Relaxed crystal structures

CuCrO4 (Cmcm), relaxed in r2SCAN:
{"group": "Cmcm", "cell": {"a": 5.415, "b": 8.75, "c": 5.885}, "sites": [["Cu", "4a", 0, 0, 0], ["Cr", "4c", 0, 0.3666, 0.25], ["O", "8f", 0, 0.2611, 0.0305], ["O", "8g", 0.2377, 0.9784, 0.25]]}

Cr3O8 (P-1), relaxed in r2SCAN:
{"group": "P-1", "cell": {"a": 5.053, "b": 5.246, "c": 6.443, "alpha": 90.11, "beta": 93.86, "gamma": 118.02}, "sites": [["Cr", "1a", 0, 0, 0], ["Cr", "2i", 0.3874, 0.664, 0.2391], ["O", "2i", 0.2239, 0.7987, 0.078], ["O", "2i", 0.2376, 0.1538, 0.7743], ["O", "2i", 0.2656, 0.3132, 0.1669], ["O", "2i", 0.3138, 0.6835, 0.4681]]}

CrO2 (R-3m), relaxed in r2SCAN:
{"group": "R-3m", "cell": {"a": 2.882, "c": 13.696}, "sites": [["Cr", "3a", 0, 0, 0], ["O", "6c", 0, 0, 0.2651]]}

Cr3O8 (P-1), relaxed in PBE+U:
{"group": "P-1", "cell": {"a": 5.165, "b": 5.316, "c": 7.42, "alpha": 88.53, "beta": 94.83, "gamma": 118.39}, "sites": [["Cr", "1a", 0, 0, 0], ["Cr", "2i", 0.385, 0.657, 0.212], ["O", "2i", 0.2219, 0.7967, 0.0729], ["O", "2i", 0.2455, 0.1667, 0.8065], ["O", "2i", 0.2568, 0.3068, 0.1525], ["O", "2i", 0.3235, 0.677, 0.4141]]}

CrAs2O7 (C2), relaxed in r2SCAN:
{"group": "C2", "cell": {"a": 6.667, "b": 7.866, "c": 4.664, "beta": 103.56}, "sites": [["Cr", "2a", 0, 0.31, 0], ["As", "4c", 0.2097, 0.9544, 0.4069], ["O", "2b", 0, 0.8549, 0.5], ["O", "4c", 0.3905, 0.9835, 0.7211], ["O", "4c", 0.1332, 0.1479, 0.2803], ["O", "4c", 0.2586, 0.8223, 0.1482]]}

CrAs2O7 (P21), relaxed in r2SCAN:
{"group": "P2_1", "cell": {"a": 4.863, "b": 8.063, "c": 7.154, "beta": 105.44}, "sites": [["Cr", "2a", 0.227, 0.25, 0.2323], ["As", "2a", 0.7717, 0.488, 0.3981], ["As", "2a", 0.6142, 0.0724, 0.9969], ["O", "2a", 0.5608, 0.3255, 0.418], ["O", "2a", 0.0413, 0.4358, 0.3049], ["O", "2a", 0.0989, 0.0968, 0.4012], ["O", "2a", 0.4216, 0.0737, 0.1619], ["O", "2a", 0.8912, 0.2017, 0.0382], ["O", "2a", 0.3238, 0.3714, 0.0278], ["O", "2a", 0.5809, 0.6353, 0.2339]]}

Cr4O11 (P1), relaxed in r2SCAN:
{"group": "P1", "cell": {"a": 6.375, "b": 5.288, "c": 7.156, "alpha": 91.56, "beta": 99.87, "gamma": 88.29}, "sites": [["Cr", "1a", 0, 0, 0], ["Cr", "1a", 0.0461, 0.5183, 0.3211], ["Cr", "1a", 0.8627, 0.4932, 0.7153], ["Cr", "1a", 0.5269, -0.0805, 0.1244], ["O", "1a", 0.2822, 0.0453, 0.0219], ["O", "1a", 0.7154, 0.9825, -0.0155], ["O", "1a", 0.9731, 0.3041, 0.1557], ["O", "1a", 0.0524, 0.7977, 0.2256], ["O", "1a", 0.9614, 0.2127, 0.7796], ["O", "1a", 0.0108, 0.7118, 0.8422], ["O", "1a", 0.2684, 0.448, 0.4373], ["O", "1a", 0.8594, 0.5349, 0.4747], ["O", "1a", 0.6313, 0.5261, 0.7543], ["O", "1a", 0.6001, 0.0373, 0.3283], ["O", "1a", 0.511, 0.6245, 0.1376]]}

CrO(AsO4) (Cc), relaxed in r2SCAN:
{"group": "Cc", "cell": {"a": 7.285, "b": 7.097, "c": 9.702, "beta": 127.47}, "sites": [["Cr", "4a", 0, 0.5436, 0.035], ["As", "4a", 0.0131, 0.2156, 0.2589], ["O", "4a", -0.0242, 0.7007, 0.1307], ["O", "4a", 0.211, 0.0777, 0.4248], ["O", "4a", 0.7965, 0.0808, 0.0972], ["O", "4a", 0.1379, 0.3367, 0.185], ["O", "4a", 0.8919, 0.3705, 0.3166]]}

VO(AsO4) (Cc), no spin, relaxed in r2SCAN:
{"group": "Cc", "cell": {"a": 6.684, "b": 8.156, "c": 7.582, "beta": 117.33}, "sites": [["V", "4a", 0, 0.5182, 0.035], ["As", "4a", 0.0016, 0.184, 0.2447], ["O", "4a", -0.0011, 0.585, 0.2295], ["O", "4a", 0.2004, 0.0602, 0.4068], ["O", "4a", 0.7921, 0.0669, 0.0755], ["O", "4a", 0.1002, 0.3013, 0.1177], ["O", "4a", 0.8939, 0.2967, 0.3664]]}
